Relaxed structures from a DFT study of an O vacancy near the interface of amorphous HfO2 on amorphous InGa3Zn2O8

They can include metastable forms and reference structures, such as a clean host or a free molecule. Learned potentials proposed many of the starting structures, and made any amorphous part.

A periodic cell (Ga60Hf80In20O319Zn40), relaxed in HSE06:
519
Lattice="11 11 0 -11 11 0 0 0 25.96" pbc="T T T"
O -4.727 8.393 0.002
O 6.258 8.409 0.022
Ga 0.849 4.829 0.177
Ga 0.868 15.867 0.158
O 0.629 1.33 0.4
O 0.641 12.349 0.39
Ga -9.194 9.373 0.571
Ga 1.788 9.355 0.563
O 4.497 5.753 0.742
O -6.69 10.987 0.668
O 4.271 10.992 0.66
O 4.5 16.75 0.726
O 0.494 8.069 0.842
O 0.483 19.109 0.836
O -0.738 5.829 0.935
O -7.562 8.463 0.909
O 3.427 8.466 0.912
O -0.724 16.862 0.922
Zn -6.233 12.888 1.009
Zn 4.757 12.895 0.987
In -1.259 2.432 1.103
In -1.246 13.45 1.111
O -3.288 9.965 1.29
O 7.715 9.966 1.3
O 1.821 16.52 1.65
O 1.815 5.506 1.655
O -3.823 5.851 1.693
Zn -3.703 11.851 1.697
Zn 7.287 11.852 1.699
O -3.825 16.864 1.715
Zn -3.928 7.966 1.774
Zn 7.067 7.978 1.791
In -1.223 9.808 1.831
In 9.783 9.805 1.833
O 1.028 10.371 1.948
O -9.962 10.375 1.961
Ga -6.497 9.777 2.099
Ga 4.486 9.782 2.094
Ga 1.399 12.292 2.143
O -4.78 13.625 2.15
O 6.213 13.624 2.133
Zn -5.297 15.582 2.097
Zn 5.693 15.584 2.069
Ga -9.602 12.293 2.151
O -7.852 13.026 2.192
O 3.146 13.033 2.184
Ga 0.503 6.766 2.26
O -1.991 7.781 2.346
Ga 0.5 17.777 2.251
O 0.579 3.026 2.392
O 0.582 14.025 2.402
O -1.989 18.788 2.356
O -2.104 3.725 2.548
Ga -2.116 5.614 2.53
In 3.454 6.772 2.452
O -1.657 11.862 2.477
O 9.34 11.857 2.473
Ga -2.114 16.628 2.545
In 3.457 17.77 2.45
O -2.099 14.74 2.553
Zn 2.609 3.846 2.693
Zn 2.606 14.851 2.692
O -5.786 8.078 2.86
O 5.205 8.087 2.862
O -5.225 11.054 2.985
O 5.765 11.058 2.978
O 1.709 7.849 3.142
O 1.712 18.853 3.132
O 4.211 4.922 3.366
O 4.217 15.918 3.363
O -0.418 5.793 3.541
O -7.661 10.169 3.475
O 3.327 10.177 3.47
O -0.41 16.794 3.534
Zn -3.448 13.881 3.626
Zn 7.538 13.883 3.616
Ga -9.492 9.655 3.733
Ga 1.498 9.657 3.73
Zn -6.958 12.01 3.718
Zn 4.036 12.017 3.709
Ga 0.144 4.068 3.884
Ga 0.148 15.071 3.892
O -0.718 9.641 3.977
O -0.713 20.647 3.978
O -9.833 11.762 4.088
O 1.162 11.759 4.081
O -2.824 6.05 4.292
O -2.815 17.063 4.304
In -1.964 7.957 4.492
Ga -4.258 10.654 4.471
Ga 6.734 10.664 4.469
In -0.922 11.795 4.508
In 10.081 11.794 4.507
In -1.969 18.974 4.499
O 1.878 4.281 4.553
O 1.886 15.279 4.558
Ga -5.565 7.88 4.711
Ga 5.425 7.889 4.715
O -3.914 8.888 4.679
O 7.078 8.898 4.677
O 3.463 6.915 4.882
O -2.982 11.969 4.946
O 8.02 11.967 4.943
O 3.463 17.901 4.881
O -0.762 2.966 5.04
O -0.765 13.969 5.043
Ga 3.435 5.071 5.146
O -4.411 14.593 5.081
O 6.597 14.573 5.095
Ga 3.448 16.057 5.155
O -7.318 12.963 5.289
O 3.676 12.97 5.281
Ga -3.788 5.198 5.558
O 1.594 9.307 5.581
Ga -3.785 16.208 5.564
O 1.606 20.3 5.582
O -5.105 6.446 5.72
O 5.897 6.457 5.723
O -5.135 11.236 5.975
O 5.861 11.258 5.972
In -9.102 12.263 6.029
In 1.888 12.274 6.019
Ga 2.746 8.038 6.128
Ga 2.752 19.026 6.128
Zn -5.938 13.928 6.171
Zn 5.063 13.909 6.177
O -6.438 8.697 6.328
O 4.554 8.716 6.326
O -1.27 18.915 6.445
O -1.285 7.908 6.45
O -0.199 0.336 6.558
O -0.212 11.34 6.561
Zn -0.005 9.335 6.682
Zn 0.012 20.332 6.687
Ga -0.564 3.408 6.808
O 4.042 4.55 6.809
Ga -3.557 12.107 6.768
Ga 7.448 12.116 6.765
Ga -0.574 14.415 6.812
O 4.064 15.537 6.829
Ga -6.27 10.38 7.105
Ga 4.721 10.4 7.1
O 1.035 2.643 7.33
O -3.051 5.189 7.271
O -0.459 5.154 7.293
O 1.033 13.652 7.322
O -3.025 16.186 7.262
O -0.449 16.161 7.284
Zn -5.352 7.245 7.416
Zn 5.657 7.255 7.419
O -7.981 11.01 7.388
O 3.008 11.029 7.382
O -1.914 2.335 7.586
Ga -1.876 6.615 7.618
O -4.68 13.329 7.562
O -1.919 13.338 7.595
O 6.321 13.332 7.582
Ga -1.878 17.627 7.608
O 2.013 7.455 7.704
O 2.038 18.441 7.711
O -2.7 10.773 7.797
O 8.306 10.784 7.793
O -3.604 7.647 8.234
O 7.409 7.673 8.205
Ga -1.096 11.657 8.217
Ga 9.923 11.654 8.209
Zn 0.917 5.905 8.296
Zn 0.917 16.912 8.289
O -5.227 10.379 8.596
O 5.769 10.417 8.591
In -3.315 3.621 8.692
Ga 4.188 4.715 8.728
O 0.377 9.855 8.666
In -3.323 14.626 8.71
O 0.397 20.835 8.662
Ga -3.56 9.417 8.849
Ga 7.438 9.431 8.838
Ga 4.206 15.687 8.761
O -6.466 6.673 8.887
O 4.517 6.73 8.88
Ga -8.807 10.365 8.91
Ga 2.175 10.385 8.898
Zn 1.766 2.687 9.033
Zn 1.756 13.707 9.028
O -7.237 13.913 9.123
O -0.806 6.908 9.211
Zn 5.498 12.532 9.191
Zn -5.545 12.563 9.155
O 3.757 13.897 9.154
O -0.813 17.919 9.204
Ga 2.833 7.429 9.432
O -5.008 15.719 9.387
Ga 2.84 18.405 9.448
O 6.002 15.655 9.543
O 2.381 5.489 9.593
O -7.559 9.19 9.584
O 3.424 9.222 9.575
O 2.361 16.483 9.608
Ga -0.288 8.712 10.006
O -9.044 11.804 9.981
O 1.92 11.82 9.973
O 9.937 12.017 10.045
Ga -0.292 19.717 10.008
O -2.063 9.325 10.12
O 8.934 9.363 10.117
O -1.142 12.032 10.06
O -3.886 13.117 10.121
O 7.182 13.081 10.12
In -4.672 6.648 10.181
In 6.302 6.65 10.183
O -2.135 4.181 10.441
O -4.586 8.835 10.485
O 6.409 8.85 10.459
O -2.159 15.173 10.47
O 1.325 7.856 10.589
O 1.323 18.857 10.597
Ga -1.435 5.878 10.688
Ga -6.144 9.896 10.661
Ga 4.848 9.889 10.665
O -6.185 11.71 10.73
Ga -1.477 16.884 10.663
O 1.178 3.185 10.793
O 4.827 11.707 10.773
O 1.074 14.19 10.758
Ga -2.761 11.992 11.009
Ga 8.334 11.96 11.004
O -2.865 17.901 11.146
O -2.852 6.867 11.175
Zn -10.483 11.485 11.18
Zn 0.456 11.5 11.152
In 3.321 13.008 11.175
In -7.644 13.068 11.165
Ga 1.93 4.857 11.436
Ga 1.817 15.834 11.414
Zn 7.324 14.505 11.616
O 3.599 4.048 11.74
O -0.011 5.335 11.691
Ga -3.058 8.821 11.671
Ga 7.928 8.84 11.655
Zn -3.972 14.498 11.74
O 3.501 15.014 11.717
O -0.055 16.374 11.688
O 0.098 9.637 11.838
O 0.079 20.628 11.841
O 5.153 6.571 11.9
O -5.911 6.654 11.858
In -0.785 14.172 11.985
In -0.631 3.146 12.071
O -3.301 10.704 12.193
O 7.678 10.727 12.196
O 4.498 9.332 12.362
O -6.491 9.398 12.385
Ga -5.865 15.822 12.44
Ga 1.144 8.075 12.478
O -2.762 13.144 12.531
O 8.46 13.107 12.5
Ga 4.736 16.035 12.512
Ga 1.123 19.055 12.487
O 2.092 6.354 12.792
O 2.078 17.339 12.802
O 0.128 1.311 12.917
O 2.806 11.969 12.901
O -8.067 12.059 12.921
O -0.035 12.346 12.852
O 6.222 15.091 12.996
Zn 5.689 7.998 13.153
Zn -5.33 8.059 13.156
O 7.583 8.291 13.345
O 1.237 14.778 13.338
O 1.294 3.779 13.362
O -0.403 7.452 13.4
O -3.423 8.262 13.361
O -0.414 18.45 13.43
Zn -0.619 10.423 13.454
Zn 10.366 10.437 13.451
Zn 3.462 10.228 13.599
Zn -7.596 10.266 13.583
O -1.395 15.219 13.746
O -1.286 4.226 13.803
Hf 0.164 16.531 13.846
Hf 0.25 5.559 13.86
O 2.146 8.601 14.036
O 2.128 19.627 14.037
Hf 1.761 2.059 14.132
Hf -3.577 11.811 14.076
Hf 7.435 11.818 14.084
Hf 1.608 13.021 14.069
O 4.406 5.211 14.223
O 4.258 16.221 14.349
Zn -2.039 7.55 14.495
Zn -2.07 18.586 14.509
Hf 3.224 6.868 14.61
O -2.095 10.67 14.708
O 8.879 10.675 14.733
O 5.771 13.032 14.741
Hf 3.141 17.903 14.676
O -5.277 12.922 14.832
O -6.07 7.862 14.946
O 4.925 7.925 14.944
O 0.449 10.632 15.087
Hf 5.68 15.012 15.07
O 0.344 21.529 15.113
O -4.824 10.481 15.231
O 1.691 5.699 15.327
O 6.113 10.616 15.263
O -2.48 13.092 15.32
O 8.574 13.136 15.325
O 1.591 16.703 15.317
O -7.919 10.792 15.434
Hf -5.825 14.777 15.359
O 3.275 10.616 15.489
O 3.091 13.51 15.477
O -7.823 13.863 15.5
O -3.717 5.047 15.619
O -0.891 5.941 15.621
O -4.014 15.774 15.581
O -1.039 16.897 15.588
Hf -2.136 15.102 15.698
O 0.681 1.926 15.834
Hf -1.889 4.117 15.784
O 0.534 13.039 15.771
Hf 1.616 9.391 16.121
Hf -1.039 11.807 16.091
Hf 9.988 11.793 16.103
Hf 4.614 11.969 16.104
O -3.063 18.862 16.138
O -2.95 7.866 16.154
Hf 1.547 20.396 16.162
Hf -6.247 11.549 16.278
Hf -4.786 8.706 16.366
Hf 6.147 8.838 16.401
O 2.745 7.624 16.57
O 2.72 18.664 16.569
O -0.041 19.032 16.744
O 0.023 8.086 16.764
O -0.021 4.014 16.983
O -0.091 15.032 16.992
Hf 0.56 17.085 17.02
Hf 0.702 6.173 17.058
Hf 1.829 13.938 17.147
O 5.399 14.939 17.067
Hf 1.893 2.951 17.205
O -5.829 15.03 17.289
O -6.197 9.779 17.487
O 10.046 10.339 17.528
O -0.998 10.363 17.522
O -5.485 7.182 17.598
O 5.476 7.16 17.554
O 5.948 12.178 17.613
O -2.538 4.239 17.716
O -4.938 12.194 17.692
O -2.608 15.29 17.676
Hf -1.904 19.445 17.746
Hf -4.14 5.557 17.844
Hf -1.862 8.468 17.794
O -7.469 12.733 17.846
O -1.407 1.791 17.886
O 7.451 9.643 17.901
O 4.917 9.684 17.889
O -8.855 10.036 17.91
O 2.169 10.041 17.874
O -1.465 12.82 17.867
O 3.49 12.833 17.873
Hf -4.239 16.562 17.876
O 2.165 4.805 18.015
O -3.609 9.574 17.989
O 2.115 15.812 17.957
Hf 3.683 8.04 18.419
Hf -7.339 8.066 18.405
O 1.046 12.697 18.555
O 1.111 1.779 18.657
O -2.759 6.792 18.701
O -2.822 17.81 18.701
Hf 5.269 13.789 18.812
Hf -0.973 14.633 18.849
Hf -0.907 3.603 18.884
O -0.235 5.708 18.88
Hf -5.735 13.749 18.907
O -0.275 16.747 18.891
O 1.675 7.475 18.997
O 1.681 18.537 19.039
Hf 6.399 10.899 19.203
Hf -0.838 11.441 19.231
Hf -4.441 10.975 19.312
Hf -8.302 11.448 19.326
Hf 2.681 11.438 19.306
Hf 10.075 11.38 19.268
O -4.86 15.667 19.544
O 6.119 15.687 19.461
O -0.854 8.368 19.575
O 3.827 17.372 19.597
O -0.912 19.385 19.558
O 3.852 6.391 19.666
O 6.91 13.052 19.801
Hf 1.791 5.597 19.923
O -4.035 13.057 19.874
Hf 1.774 16.618 19.879
O -7.508 9.409 20.011
O -6.324 11.912 19.991
O 4.622 11.904 19.978
O 3.274 9.377 20.089
O -2.538 10.788 20.134
O 8.35 10.772 20.104
O -10.206 10.725 20.172
O 0.815 10.722 20.164
O 0.743 3.882 20.337
O -2.113 4.468 20.265
O 0.737 14.885 20.267
O -2.143 15.497 20.252
Hf -1.526 6.447 20.445
O -1.096 13.073 20.441
O 4.181 14.418 20.427
Hf -1.578 17.471 20.445
O -1.101 2.038 20.457
Hf 0.975 8.726 20.525
O -6.841 14.407 20.478
Hf 0.878 19.724 20.523
O 6.125 9.729 20.926
O -4.774 9.77 20.961
O 2.357 12.583 21.116
Hf 4.72 5.306 21.223
O -8.606 12.527 21.155
Hf 4.719 16.308 21.163
O 0.416 6.74 21.274
O -2.903 7.659 21.335
Hf -3.414 14.307 21.316
Hf 7.569 14.264 21.264
O 0.377 17.757 21.276
O -2.957 18.674 21.34
Hf 0.596 2.254 21.507
Hf 0.574 13.315 21.52
O 2.651 16.598 21.711
O 2.66 5.572 21.756
Hf -6.569 9.05 21.847
Hf -2.818 9.599 21.826
Hf 8.067 9.62 21.805
Hf 4.361 9.033 21.871
O -0.767 20.459 21.924
O -4.386 4.903 21.987
O -5.701 7.174 21.968
O 5.271 7.171 22.024
O -0.669 9.442 21.958
Hf 4.192 12.992 21.996
O 2.285 8.405 22.149
Hf -6.793 12.995 22.059
O -4.395 15.914 22.054
O 2.304 19.436 22.063
O -1.879 5.681 22.488
O -6.726 10.953 22.541
O 4.218 10.952 22.526
O 6.2 13.143 22.502
O -4.784 13.163 22.536
O -1.903 16.693 22.475
O -2.33 2.785 22.904
Hf -3.766 6.669 22.942
O -2.306 13.814 22.936
O -6.779 14.963 22.938
O 4.212 14.964 22.885
Hf -3.783 17.685 22.969
Hf 1.651 17.782 23.048
O 0.485 3.422 23.121
Hf 1.627 6.738 23.085
O 0.473 14.482 23.122
O 0.429 0.909 23.235
O 0.435 11.943 23.233
O -3.824 8.717 23.457
O 7.141 8.725 23.48
O -2.281 10.72 23.503
O 8.645 10.751 23.479
Hf -0.37 21.149 23.726
Hf -1.326 4.311 23.827
Hf -0.28 10.139 23.766
Hf -1.337 15.368 23.858
O 0.359 8.181 23.992
O -6.734 8.905 24.006
O 4.247 8.921 24.023
O -7.823 12.688 24.028
O 3.157 12.705 24.02
O 0.36 19.227 23.953
O 3.093 6.349 24.422
Hf -3.903 13.226 24.43
Hf 7.088 13.211 24.395
O 3.102 17.359 24.387
O 0.293 5.761 24.499
O -5.22 5.966 24.458
O 5.781 5.979 24.492
O 0.312 16.804 24.482
Hf -7.053 10.837 24.571
Hf 3.916 10.859 24.561
Hf 1.275 2.143 24.677
O -2.562 6.676 24.736
O -4.891 11.311 24.706
O 6.064 11.316 24.696
Hf 1.263 13.185 24.667
O -2.539 17.657 24.736
Hf 4.131 4.489 24.816
Hf 4.137 15.486 24.764
O -2.976 3.956 24.998
O -9.047 10.317 24.986
O 1.896 10.291 24.96
O -2.978 14.975 25.027
Hf -3.485 9.929 25.127
Hf 7.483 9.949 25.14
Hf -0.812 7.34 25.393
Hf -6.374 7.452 25.363
Hf 4.616 7.464 25.368
O -5.585 14.012 25.425
O 5.413 14.014 25.395
Hf -0.796 18.368 25.374
O -0.336 3.47 25.52
O 2.318 3.802 25.474
O -1.374 9.411 25.511
O -0.328 14.507 25.529
O 2.326 14.832 25.454
O -1.408 20.417 25.479
Zn -3.774 5.503 25.787
Zn -3.776 16.521 25.812
O -2.771 12.35 25.904
O 8.201 12.322 25.885
